Relaxed structures: amorphous Hf68Al17Y15 oxide

A learned potential made each cell by melting and quenching, and DFT then relaxed it at 0 K.

A cell of the glass, with its volume free (Al6Hf24O66Y6), relaxed in r2SCAN+rVV10:
102
Lattice="10.9406 0 0 0 10.9406 0 0 0 10.9406" pbc="T T T"
O 2.082 9.732 0.066
Hf 2.374 0.819 0.159
Hf 3.52 8.373 0.154
Al 3.47 4.292 0.288
O 7.436 5.926 0.382
O 8.891 8.719 0.499
Y 9.928 3.168 0.839
O 5.122 4.816 0.917
O 0.867 7.436 0.88
Hf 8.689 10.692 0.924
O 3.429 2.565 1.007
O 6.763 10.939 1.041
Hf 5.265 1.301 1.26
O 0.923 1.798 1.438
O 3.746 0.002 1.782
O 2.847 5.016 1.802
Hf 10.326 8.208 1.926
O 10.558 10.226 1.906
Al 7.962 5.603 2.001
O 9.136 1.38 2.111
O 3.81 8.048 2.104
O 8.252 3.896 2.158
O 0.064 4.24 2.426
O 9.425 6.431 2.479
Hf 1.877 3.444 2.572
Y 4.549 6.084 2.741
O 5.997 2.223 2.812
O 6.772 6.257 3.124
Hf 0.187 0.761 3.266
O 8.541 8.998 3.375
Hf 7.861 2.387 3.5
Hf 3.682 9.664 3.473
O 0.374 7.704 3.66
Hf 10.812 5.722 3.924
O 1.758 10.339 3.89
O 1.725 2.031 4.011
O 1.82 4.881 4.097
O 9.936 2.146 4.34
O 5.533 8.579 4.262
Hf 7.491 7.6 4.446
O 7.601 0.613 4.517
O 4.277 0.169 4.685
Al 8.699 10.198 4.676
O 10.409 10.502 4.794
O 4.279 5.838 4.904
O 2.976 8.39 4.997
O 9.048 6.372 5.156
O 7.802 3.452 5.275
Hf 0.907 8.89 5.301
O 10.735 4.611 5.684
Y 2.498 1.007 5.811
Hf 2.573 5.416 5.862
Y 5.971 0.209 5.997
O 1.092 6.781 5.962
Hf 4.673 7.785 5.972
O 7.856 9.379 5.991
Hf 9.694 2.989 6.091
O 6.502 6.911 6.103
O 10.217 8.39 6.421
Y 6.97 4.925 6.754
O 4.248 1.542 6.947
Hf 10.221 6.41 6.942
O 1.645 10.107 6.89
O 2.614 3.805 6.993
O 5.075 9.431 7.036
O 0.441 2.044 7.123
O 3.707 6.486 7.356
O 8.719 1.721 7.511
Al 8.767 8.938 7.527
O 8.942 4.574 7.57
O 6.297 3.391 8.213
O 8.799 7.215 8.196
O 10.025 9.954 8.335
O 6.143 0.739 8.36
O 0.305 5.176 8.384
Hf 1.426 3.421 8.55
Hf 10.341 0.907 8.558
O 7.311 9.352 8.675
Hf 4.558 2.176 8.781
Hf 1.441 9.459 8.82
Al 4.231 5.98 8.926
O 0.746 7.645 8.917
O 6.013 6.075 8.991
O 3.41 9.032 9.002
Hf 5.335 9.864 8.999
Hf 7.532 1.947 9.126
Al 9.661 4.448 9.203
O 2.627 2.069 9.367
O 10.563 2.874 9.477
O 4.237 4.243 9.507
O 0.934 0.362 9.659
Y 7.549 7.653 10.014
O 8.235 3.663 10.058
O 4.332 0.471 10.151
O 8.946 0.886 10.207
Hf 6.346 4.535 10.338
Hf 0.926 6.203 10.299
O 3.193 6.561 10.26
O 1.81 4.334 10.403
O 5.995 2.412 10.556
O 5.462 8.561 10.568
O 10.107 5.306 10.692

A cell of the glass, with its volume free (Al6Hf24O63Y4), relaxed in r2SCAN+rVV10:
97
Lattice="10.5824 0 0 0 10.5824 0 0 0 10.5824" pbc="T T T"
O 9.466 7.475 0.01
O 0.613 1.89 0.056
O 3.728 5.361 0.058
O 8.792 0.101 0.273
Hf 7.871 6.167 0.286
O 6.225 1.819 0.358
O 6.364 4.666 0.404
O 1.785 7.264 0.432
O 8.461 2.781 0.504
O 3.592 2.343 0.699
O 9.692 4.937 0.83
O 2.843 10.354 0.772
Al 1.146 0.435 1.024
O 7.358 8.002 1.042
Hf 9.22 8.992 1.329
O 1.774 4.245 1.481
Hf 7.644 1.144 1.562
O 5.195 10.284 1.663
Hf 2.933 6.394 1.898
O 5.029 6.83 2.101
Hf 8.889 3.807 2.342
O 0.273 9.937 2.28
O 7.684 5.713 2.365
Hf 5.811 4.834 2.504
Hf 6.127 8.629 2.491
O 1.672 1.279 2.599
O 7.771 9.979 2.588
O 6.975 2.948 2.682
O 2.772 8.387 2.674
O 9.391 1.849 2.829
Hf 2.596 3.105 2.92
O 3.87 4.671 2.885
O 9.694 7.666 2.915
Hf 3.494 10.397 2.898
O 1.438 6.293 3.319
O 4.08 1.705 3.478
Hf 0.97 8.372 3.641
O 9.459 4.928 3.832
Al 8.507 6.644 3.819
Hf 0.125 0.802 4.021
O 7.018 7.685 4.086
O 4.95 9.375 4.107
O 1.379 3.579 4.473
O 6.145 4.502 4.48
O 2.111 10.137 4.552
Y 5.85 2.212 4.728
O 10.191 9.625 4.749
Hf 0.469 5.495 4.888
O 4.276 6.468 5.387
O 9.282 6.677 5.494
O 1.241 7.478 5.532
Hf 5.58 8.044 5.612
O 10.382 1.767 5.725
O 7.566 1.789 5.986
O 4.528 3.252 6.14
O 2.513 1.657 6.337
Hf 5.406 4.998 6.332
O 6.791 6.517 6.411
O 4.795 0.661 6.481
O 9.56 4.137 6.517
O 1.638 5.092 6.537
Hf 2.855 10.3 6.512
Hf 1.274 3.096 6.731
O 3.745 8.534 6.673
Y 10.048 8.558 6.659
Al 9.032 2.407 6.766
Hf 2.763 6.764 6.82
Hf 8.397 5.61 7.261
O 6.252 8.86 7.304
Al 4.03 2.125 7.404
Y 6.783 0.42 7.616
O 8.81 10.043 7.592
O 6.738 4.259 7.68
O 1.217 9.796 7.685
O 4.204 5.757 7.931
O 0.012 2.385 8.104
O 9.743 6.848 8.092
O 2.765 3.078 8.323
O 1.747 7.38 8.473
O 8.299 2.12 8.568
O 5.287 2.102 8.714
O 3.392 0.07 8.771
Y 10.095 0.367 8.975
Al 5.874 8.516 9.001
O 8.517 4.832 9.253
O 0.908 4.61 9.429
O 6.437 6.847 9.416
Hf 6.84 3.238 9.539
Al 4.696 6.302 9.536
Hf 2.36 9.064 9.544
O 4.228 8.04 9.601
O 6.101 10.11 9.605
Hf 0.4 6.499 9.752
Hf 9.945 3.358 9.857
Hf 2.622 3.706 10.272
Hf 4.604 0.714 10.412
O 0.606 9.695 10.376

A cell of the glass, with its volume free (Al6Hf24O66Y6), relaxed in r2SCAN+rVV10:
102
Lattice="10.8601 0 0 0 10.8601 0 0 0 10.8601" pbc="T T T"
O 7.091 2.842 0.153
O 9.68 4.839 0.413
O 4.882 5.048 0.359
O 9.257 0.678 0.459
O 4.041 8.44 0.509
Al 9.955 6.587 0.611
O 8.758 7.767 0.636
Hf 7.246 0.758 0.69
O 6.814 9.645 0.856
O 5.091 0.656 0.985
Hf 6.872 4.689 0.971
O 3.403 2.808 1.327
Hf 3.084 4.762 1.29
O 6.171 6.971 1.324
O 0.916 8.957 1.288
Al 10.599 3.684 1.403
Hf 0.071 10.777 1.401
O 2.39 6.752 1.496
Al 7.432 8.229 1.675
O 1.52 1.113 1.928
O 1.272 4.161 2.183
O 10.488 6.5 2.314
Hf 4.389 7.543 2.414
O 5.974 3.769 2.546
O 7.994 5.215 2.641
O 7.22 1.228 2.662
Y 4.911 1.85 2.737
O 10.068 2.77 2.787
Hf 1.17 7.684 2.938
O 4.092 5.603 2.999
Al 9.063 6.414 3.278
O 9.959 10.858 3.259
O 8.17 7.939 3.352
O 5.536 8.784 3.372
Hf 1.397 2.494 3.462
O 2.976 8.226 3.701
Hf 8.774 1.597 3.78
O 3.251 2.479 4.113
Hf 6.699 4.569 4.263
O 0.543 8.92 4.364
O 1.405 6.378 4.537
O 4.956 0.489 4.556
O 7.995 3.201 4.869
Al 5.16 9.648 4.852
O 0.667 1.408 4.986
O 1.383 3.957 5.042
Y 3.369 4.861 4.958
O 9.319 6.169 5.008
O 6.354 6.379 5.134
O 5.273 3.589 5.172
Hf 7.944 7.799 5.483
Hf 10.61 10.457 5.488
O 8.804 0.849 5.694
Hf 2.158 8.074 5.729
Hf 0.192 5.469 5.95
O 6.545 9.208 5.927
Hf 4.415 1.854 5.969
O 3.98 8.988 6.024
O 10.265 3.572 6.243
O 9.274 9.069 6.331
O 3.306 6.434 6.478
O 1.294 9.705 6.609
Hf 1.273 2.597 6.735
O 2.78 0.998 6.764
O 3.287 3.502 6.818
Hf 8.629 2.72 6.856
O 0.632 7.18 6.857
Y 5.235 7.387 6.976
O 5.941 1.403 7.113
O 0.048 0.828 7.431
O 7.58 7.123 7.41
O 7.393 4.086 7.646
O 1.242 4.668 7.749
Y 7.506 10.427 7.706
Hf 1.836 10.821 8.262
O 8.206 1.484 8.403
O 5.136 5.6 8.386
Al 7.854 5.642 8.362
Y 10.257 8.114 8.373
Hf 3.288 4.684 8.539
O 9.618 5.809 8.46
O 9.861 3.115 8.635
O 1.58 2.153 8.727
O 9.342 10.06 8.917
Y 6.136 2.618 8.962
O 5.499 8.526 9.044
O 1.479 8.934 9.032
Hf 10.036 1.188 9.376
O 4.029 2.995 9.406
Hf 0.074 4.522 9.457
O 6.405 0.372 9.632
O 3.244 6.597 9.621
O 3.353 0.22 9.714
O 7.147 5.729 10.002
Hf 5.298 6.769 10.118
O 0.847 0.305 10.294
O 2.085 4.37 10.319
O 0.37 6.767 10.269
Hf 4.953 10.095 10.444
Hf 2.365 2.03 10.577
Hf 2.063 7.883 10.583
O 0.24 2.74 10.858

A cell of the glass, with its volume free (Al6Hf24O63Y4), relaxed in r2SCAN+rVV10:
97
Lattice="10.52 0 0 0 10.52 0 0 0 10.52" pbc="T T T"
O 1.608 1.158 0.156
Hf 3.684 0.997 0.305
O 0.018 7.246 0.324
O 9.541 4.785 0.42
Al 1.056 2.797 0.503
Hf 6.355 8.277 0.646
O 8.111 1.648 0.675
Hf 3.802 4.988 0.666
O 5.608 0.601 0.808
Hf 7.886 3.592 0.837
O 5.8 6.225 0.768
O 9.655 9.997 0.988
O 3.25 6.803 1.211
O 2.233 3.787 1.386
O 6.049 3.84 1.452
Hf 9.429 6.345 1.738
O 4.896 8.775 1.905
Al 8.417 0.525 2.047
O 0.169 2.465 1.981
O 1.94 8.868 1.998
O 7.301 9.653 2.029
O 3.447 0.828 2.247
Y 0.998 0.233 2.282
O 7.575 7.18 2.326
O 8.233 4.665 2.739
O 4.167 5.03 2.672
Hf 6.204 5.472 2.698
Hf 5.37 0.027 2.961
Al 1.239 3.674 2.958
O 0.234 5.219 2.977
Hf 3.366 7.888 2.969
O 7.079 1.414 3.129
O 10.031 7.638 3.202
O 9.366 0.048 3.557
Hf 8.262 8.688 3.623
O 5.15 6.861 3.97
O 3.825 9.492 4.149
Al 9.379 4.284 4.173
O 2.426 3.903 4.318
O 2.313 6.653 4.282
O 1.372 0.787 4.446
O 0.18 3.062 4.387
O 5.826 4.333 4.436
Al 0.505 6.647 4.352
O 6.478 9.262 4.406
O 4.825 1.34 4.623
Hf 3.94 5.211 4.733
Hf 6.53 2.462 4.82
O 7.964 7.302 5.105
Hf 9.934 1.251 5.243
O 8.357 3.246 5.16
O 9.992 5.471 5.334
Hf 3.13 0.427 5.381
Hf 6.053 7.643 5.692
O 0.117 7.773 5.722
O 7.935 0.907 5.978
Hf 1.455 3.556 6.125
O 4.344 6.669 6.422
O 2.682 9.353 6.539
O 3.615 4.159 6.604
O 0.124 10.501 6.626
O 10.319 2.568 6.838
O 6.123 2.987 6.768
Hf 9.074 6.694 6.809
O 2.395 1.966 6.925
O 5.984 9.105 7.06
O 4.319 0.508 7.209
Hf 0.908 8.727 7.235
O 7.002 6.481 7.285
O 1.361 5.07 7.418
Y 8.187 3.034 7.63
Hf 7.554 10.343 7.599
O 8.782 8.751 7.711
Hf 4.482 2.395 7.752
Hf 3.217 5.759 7.936
O 9.147 5.018 7.957
Hf 4.183 9.116 8.04
O 10.48 7.15 8.326
O 2.649 7.704 8.28
Y 0.55 1.214 8.508
O 8.863 1.06 8.632
O 6.278 1.266 8.653
O 4.693 5.129 9.146
O 0.633 9.529 9.144
Hf 6.54 6.008 9.189
Hf 0.178 5.312 9.271
O 0.493 3.261 9.45
O 5.382 7.869 9.36
O 7.278 4.087 9.534
O 3.886 2.631 9.661
O 2.193 5.583 9.804
Hf 9.38 8.769 9.837
O 7.424 9.652 9.841
O 3.486 9.838 9.76
Al 6.925 0.799 10.194
O 8.01 7.143 10.237
Y 2.073 8.034 10.456

A cell of the glass, with its volume free (Al6Hf24O66Y6), relaxed in r2SCAN+rVV10:
102
Lattice="10.6938 0 0 0 10.6938 0 0 0 10.6938" pbc="T T T"
O 8.626 0.31 0.076
Hf 6.256 5.489 0.132
O 8.101 8.334 0.162
O 3.233 0.076 0.272
Hf 2.593 4.692 0.266
Al 9.917 5.187 0.266
O 2.647 6.791 0.533
O 8.259 5.569 0.809
O 8.492 2.678 0.921
Hf 1.793 1.435 1.071
O 6.025 3.789 1.165
O 0.698 4.927 1.18
O 6.026 9.695 1.277
O 5.861 6.973 1.442
O 0.302 10.627 1.381
O 4.735 1.83 1.52
O 4.044 5.077 1.673
O 2.504 3.232 1.855
O 0.176 2.377 2.026
Y 1.068 8.403 1.957
Hf 9.183 1.121 2.053
Hf 7.661 8.065 2.178
O 3.371 8.912 2.228
Hf 4.448 10.6 2.202
Hf 3.886 7.019 2.261
Y 7.871 4.177 2.632
O 8.28 9.982 2.746
Hf 4.372 3.437 2.806
O 9.711 7.908 2.793
O 2.628 0.795 2.945
Hf 0.888 3.988 3.042
O 1.958 6.751 3.213
O 7.787 6.384 3.446
O 8.107 2.231 3.507
O 9.835 4.644 3.637
O 5.853 4.466 3.855
O 6.438 8.427 3.919
O 0.985 9.363 3.901
O 5.243 0.294 4.048
O 10.098 0.707 3.985
O 2.782 4.445 4.072
O 4.351 6.718 4.213
Hf 9.648 9.411 4.192
Hf 1.395 0.526 4.503
O 0.942 2.531 4.527
Hf 6.264 6.521 4.748
Al 6.42 9.927 4.801
O 4.376 2.796 5.032
Y 9.599 6.19 5.182
Hf 2.44 6.498 5.171
O 7.995 10.565 5.419
Y 8.842 1.992 5.516
Al 5.976 3.651 5.46
O 7.561 4.848 5.608
O 8.866 8.207 5.639
Hf 2.365 3.265 5.72
O 1.08 4.952 5.837
O 0.742 7.39 5.9
O 2.752 1.093 6.025
O 6.608 2.103 6.045
O 3.057 8.604 5.983
O 0.065 10.25 6.161
Hf 4.834 1.114 6.298
O 5.49 9.891 6.394
O 6.128 7.224 6.592
O 3.639 6.252 6.915
O 5.556 4.419 7.026
Hf 1.355 8.9 7.032
Hf 8.856 9.774 7.107
O 0.869 2.464 7.216
Hf 4.563 8.195 7.316
O 8.801 3.243 7.485
O 2.969 3.648 7.601
O 9.202 5.994 7.556
Hf 7.505 4.744 7.692
Y 0.198 4.406 7.922
Al 4.113 4.906 7.925
O 9.074 0.702 8.234
O 4.431 1.573 8.232
O 10.241 8.662 8.267
Hf 2.297 1.758 8.441
O 7.601 8.95 8.434
O 2.08 10.417 8.397
O 2.587 7.968 8.538
O 7.062 6.23 9.104
Hf 8.762 7.367 9.135
O 4.809 9.14 9.21
O 1.712 5.397 9.252
O 6.846 3.598 9.386
Hf 8.449 2.263 9.637
O 9.718 3.972 9.729
O 4.526 4.875 9.681
Al 3.014 9.49 9.709
O 6.5 1.127 9.829
Al 1.556 7.128 9.811
O 0.834 1.567 9.923
Y 10.538 10.339 9.896
Hf 5.165 2.525 10.22
O 3.049 2.754 10.185
O 10.416 6.756 10.183
Hf 6.772 9.864 10.154
O 1.409 8.831 10.462
